Relaxed structures from a DFT study of one Zn atom on free-standing monolayer h-BN with a four-atom hole (one B and its three neighbours)

They can include metastable forms and reference structures, such as a clean host or a free molecule. Learned potentials proposed many of the starting structures, and made any amorphous part.

A slab (B35N33Zn), relaxed in r2SCAN+rVV10:
69
Lattice="14.9964 0 0 -7.4982 12.9873 0 0 0 14" pbc="T T F"
B 7.497 0 5.787
N 2.268 1.31 5.779
N 12.726 1.31 5.779
N 4.927 1.429 5.789
N 7.497 1.444 5.793
N 10.067 1.429 5.791
B -1.007 2.127 5.78
B 1.005 2.126 5.78
B 3.613 2.087 5.786
B 11.381 2.087 5.786
B 6.214 2.153 5.793
B 8.78 2.153 5.794
N -1.22 3.572 5.776
N 1.218 3.572 5.777
N 3.7 3.553 5.786
N 6.234 3.6 5.795
N 8.76 3.6 5.795
N 11.293 3.553 5.785
B -2.474 4.298 5.777
B -0.001 4.337 5.773
B 2.472 4.298 5.779
B 4.971 4.306 5.79
B 7.497 4.329 5.796
B 10.023 4.306 5.789
N -2.498 5.756 5.771
N -0.001 5.773 5.765
N 2.496 5.756 5.774
N 4.998 5.772 5.788
N 7.497 5.788 5.793
N 9.996 5.772 5.785
B -3.75 6.494 5.776
B -1.254 6.49 5.765
B 1.252 6.49 5.767
B 3.748 6.494 5.78
B 6.254 6.528 5.79
B 8.74 6.528 5.788
N -3.763 7.947 5.772
N -1.254 7.935 5.762
N 1.252 7.935 5.765
N 3.761 7.947 5.778
N 6.271 8.005 5.787
N 8.723 8.005 5.784
B -5.014 8.697 5.779
B -2.506 8.657 5.768
B -0.001 8.658 5.764
B 2.503 8.657 5.773
B 5.011 8.697 5.784
B 7.497 8.814 5.785
N -5.015 10.146 5.779
N -2.5 10.101 5.771
N -0.001 10.105 5.769
N 2.497 10.101 5.777
N 5.013 10.146 5.784
N 7.497 10.367 5.779
B -3.744 10.819 5.777
B -1.253 10.828 5.774
B 1.25 10.828 5.777
B 3.741 10.819 5.784
B -6.161 11.053 5.781
B 6.159 11.053 5.784
N -3.796 12.257 5.782
N -1.266 12.272 5.782
N 1.264 12.272 5.785
N 3.794 12.257 5.787
B -5.155 12.796 5.782
B 5.152 12.796 5.785
B -2.541 12.98 5.785
B 2.539 12.98 5.788
Zn 14.993 0 8.238
